Relaxed structures: Pnma SnS(100) on Fd-3m Si(110)

5 cells of SnS(100) on 4 of Si(110), with [010] along [1-10]; the film is strained by −1.8% and −3.1% in the plane and +1.9% along its normal. The learned potential PET-MAD placed the film on the substrate, for up to three pairs of terminations. DFT then relaxed up to 6 Å on each side of the interface, with the rest of the substrate held and the rest of the film rigid, and the same atoms of each slab alone.

The interface (8 H, 40 S, 96 Si and 40 Sn atoms), relaxed in r2SCAN+rVV10:
184
Lattice="3.8403 0 0 0 21.724 0 0 0 60.48" pbc="T T F"
H 0.008 2.223 7.601
H 1.932 4.58 7.601
H 0.008 7.654 7.601
H 1.932 10.011 7.601
H 0.008 13.085 7.601
H 1.932 15.442 7.601
H 0.008 18.516 7.601
H 1.932 20.873 7.601
Si 1.927 0.02 8.817
Si 0.008 1.355 8.818
Si 1.927 5.451 8.817
Si 0.008 6.786 8.818
Si 1.927 10.882 8.817
Si 0.008 12.217 8.818
Si 1.927 16.313 8.817
Si 0.008 17.648 8.818
Si 0.006 2.723 10.717
Si 1.927 4.077 10.716
Si 0.006 8.154 10.717
Si 1.927 9.508 10.716
Si 0.006 13.585 10.717
Si 1.927 14.939 10.716
Si 0.006 19.016 10.717
Si 1.927 20.37 10.716
Si 1.922 0.004 12.631
Si 0.004 1.359 12.63
Si 1.922 5.435 12.631
Si 0.004 6.79 12.63
Si 1.922 10.866 12.631
Si 0.004 12.221 12.63
Si 1.922 16.297 12.631
Si 0.004 17.652 12.63
Si 0 2.715 14.545
Si 1.92 4.073 14.545
Si 0 8.146 14.545
Si 1.92 9.504 14.545
Si 0 13.578 14.545
Si 1.92 14.935 14.545
Si 0 19.009 14.545
Si 1.92 20.366 14.545
Si 1.92 0 16.465
Si 0 1.358 16.465
Si 1.92 5.431 16.465
Si 0 6.789 16.465
Si 1.92 10.862 16.465
Si 0 12.22 16.465
Si 1.92 16.293 16.465
Si 0 17.651 16.465
Si 0 2.715 18.385
Si 1.92 4.073 18.385
Si 0 8.146 18.385
Si 1.92 9.504 18.385
Si 0 13.578 18.385
Si 1.92 14.935 18.385
Si 0 19.009 18.385
Si 1.92 20.366 18.385
Si 1.92 0 20.305
Si 0 1.358 20.305
Si 1.92 5.431 20.305
Si 0 6.789 20.305
Si 1.92 10.862 20.305
Si 0 12.22 20.305
Si 1.92 16.293 20.305
Si 0 17.651 20.305
Si 0 2.715 22.225
Si 1.92 4.073 22.225
Si 0 8.146 22.225
Si 1.92 9.504 22.225
Si 0 13.578 22.225
Si 1.92 14.935 22.225
Si 0 19.009 22.225
Si 1.92 20.366 22.225
Si 1.92 0 24.145
Si 0 1.358 24.145
Si 1.92 5.431 24.145
Si 0 6.789 24.145
Si 1.92 10.862 24.145
Si 0 12.22 24.145
Si 1.92 16.293 24.145
Si 0 17.651 24.145
Si 1.92 4.048 26.045
Si 0.002 8.176 26.023
Si 3.84 2.704 26.06
Si 1.922 9.531 26.082
Si 3.835 13.552 26.101
Si 1.915 14.923 26.077
Si 3.837 19.04 26.054
Si 1.917 20.403 26.108
Si 1.925 5.413 27.932
Si 0.005 6.75 27.856
Si 3.831 17.656 27.948
Si 1.919 0.072 28.047
Si 0 1.425 28.043
Si 0 12.197 28.038
Si 1.909 16.302 28.006
Si 1.923 10.833 28.058
Si 0.012 2.921 29.842
Si 3.81 8.047 29.767
Si 1.9 14.826 29.83
Si 3.829 19.146 29.763
Si 1.875 9.412 29.931
Si 1.934 4.299 30.011
Si 3.821 13.455 30.038
Si 1.91 20.465 30
Sn 3.826 6.081 31.576
S 1.897 16.002 31.824
Sn 3.817 17.707 31.898
S 1.92 21.38 31.962
Sn 0.005 1.837 32.309
Sn 3.145 9.614 32.319
Sn 3.766 13.482 32.784
S 1.929 7.285 33.038
S 1.924 3.395 33.079
S 1.849 11.819 33.282
S 3.834 18.434 34.164
Sn 1.926 20.486 34.638
S 3.837 0.878 34.723
Sn 1.947 2.937 35.574
S 0.001 5.119 35.557
S 3.771 9.662 35.597
Sn 1.935 6.926 35.678
S 3.789 14.194 35.703
Sn 1.855 11.308 35.995
Sn 1.871 15.758 36.237
Sn 3.796 4.014 38.551
Sn 3.796 8.359 38.551
Sn 3.796 12.704 38.551
Sn 3.796 17.049 38.551
Sn 3.796 21.394 38.551
S 1.873 1.417 38.911
S 1.873 5.761 38.911
S 1.873 10.106 38.911
S 1.873 14.451 38.911
S 1.873 18.796 38.911
S 3.792 3.591 41.163
S 3.792 7.936 41.163
S 3.792 12.281 41.163
S 3.792 16.625 41.163
S 3.792 20.97 41.163
Sn 1.872 1.842 41.521
Sn 1.872 6.187 41.521
Sn 1.872 10.532 41.521
Sn 1.872 14.877 41.521
Sn 1.872 19.222 41.521
Sn 3.786 0.843 44.233
Sn 3.786 5.188 44.233
Sn 3.786 9.533 44.233
Sn 3.786 13.877 44.233
Sn 3.786 18.222 44.233
S 1.869 3.442 44.606
S 1.869 7.787 44.606
S 1.869 12.132 44.606
S 1.869 16.477 44.606
S 1.869 20.822 44.606
S 3.789 1.27 46.842
S 3.789 5.614 46.842
S 3.789 9.959 46.842
S 3.789 14.304 46.842
S 3.789 18.649 46.842
Sn 1.868 3.017 47.215
Sn 1.868 7.362 47.215
Sn 1.868 11.706 47.215
Sn 1.868 16.051 47.215
Sn 1.868 20.396 47.215
Sn 3.787 3.932 49.967
Sn 3.787 8.277 49.967
Sn 3.787 12.621 49.967
Sn 3.787 16.966 49.967
Sn 3.787 21.311 49.967
S 1.866 1.35 50.331
S 1.866 5.695 50.331
S 1.866 10.04 50.331
S 1.866 14.385 50.331
S 1.866 18.73 50.331
S 3.785 3.512 52.53
S 3.785 7.857 52.53
S 3.785 12.201 52.53
S 3.785 16.546 52.53
S 3.785 20.891 52.53
Sn 1.865 1.736 52.912
Sn 1.865 6.081 52.912
Sn 1.865 10.425 52.912
Sn 1.865 14.77 52.912
Sn 1.865 19.115 52.912

The strained slab of Pnma SnS(100) alone (40 S and 40 Sn atoms), relaxed in r2SCAN+rVV10:
80
Lattice="3.8403 0 0 0 21.724 0 0 0 33.6" pbc="T T F"
Sn 3.783 0.935 6.772
Sn 3.783 5.28 6.772
Sn 3.783 9.625 6.772
Sn 3.783 13.97 6.772
Sn 3.783 18.314 6.772
S 1.862 3.515 7.171
S 1.862 7.859 7.171
S 1.862 12.204 7.171
S 1.862 16.549 7.171
S 1.862 20.894 7.171
S 3.785 1.332 9.345
S 3.785 5.677 9.345
S 3.785 10.021 9.345
S 3.785 14.366 9.345
S 3.785 18.711 9.345
Sn 1.865 3.095 9.745
Sn 1.865 7.44 9.745
Sn 1.865 11.784 9.745
Sn 1.865 16.129 9.745
Sn 1.865 20.474 9.745
Sn 3.788 4.025 12.472
Sn 3.788 8.37 12.472
Sn 3.788 12.715 12.472
Sn 3.788 17.059 12.472
Sn 3.788 21.404 12.472
S 1.865 1.427 12.831
S 1.865 5.772 12.831
S 1.865 10.117 12.831
S 1.865 14.462 12.831
S 1.865 18.806 12.831
S 3.784 3.602 15.083
S 3.784 7.946 15.083
S 3.784 12.291 15.083
S 3.784 16.636 15.083
S 3.784 20.981 15.083
Sn 1.865 1.853 15.441
Sn 1.865 6.198 15.441
Sn 1.865 10.543 15.441
Sn 1.865 14.887 15.441
Sn 1.865 19.232 15.441
Sn 3.779 0.854 18.153
Sn 3.779 5.199 18.153
Sn 3.779 9.543 18.153
Sn 3.779 13.888 18.153
Sn 3.779 18.233 18.153
S 1.862 3.453 18.526
S 1.862 7.798 18.526
S 1.862 12.143 18.526
S 1.862 16.488 18.526
S 1.862 20.832 18.526
S 3.781 1.28 20.762
S 3.781 5.625 20.762
S 3.781 9.97 20.762
S 3.781 14.315 20.762
S 3.781 18.66 20.762
Sn 1.861 3.027 21.135
Sn 1.861 7.372 21.135
Sn 1.861 11.717 21.135
Sn 1.861 16.062 21.135
Sn 1.861 20.407 21.135
Sn 3.78 3.942 23.887
Sn 3.78 8.287 23.887
Sn 3.78 12.632 23.887
Sn 3.78 16.977 23.887
Sn 3.78 21.322 23.887
S 1.859 1.361 24.251
S 1.859 5.706 24.251
S 1.859 10.05 24.251
S 1.859 14.395 24.251
S 1.859 18.74 24.251
S 3.777 3.522 26.45
S 3.777 7.867 26.45
S 3.777 12.212 26.45
S 3.777 16.557 26.45
S 3.777 20.902 26.45
Sn 1.858 1.746 26.832
Sn 1.858 6.091 26.832
Sn 1.858 10.436 26.832
Sn 1.858 14.781 26.832
Sn 1.858 19.126 26.832
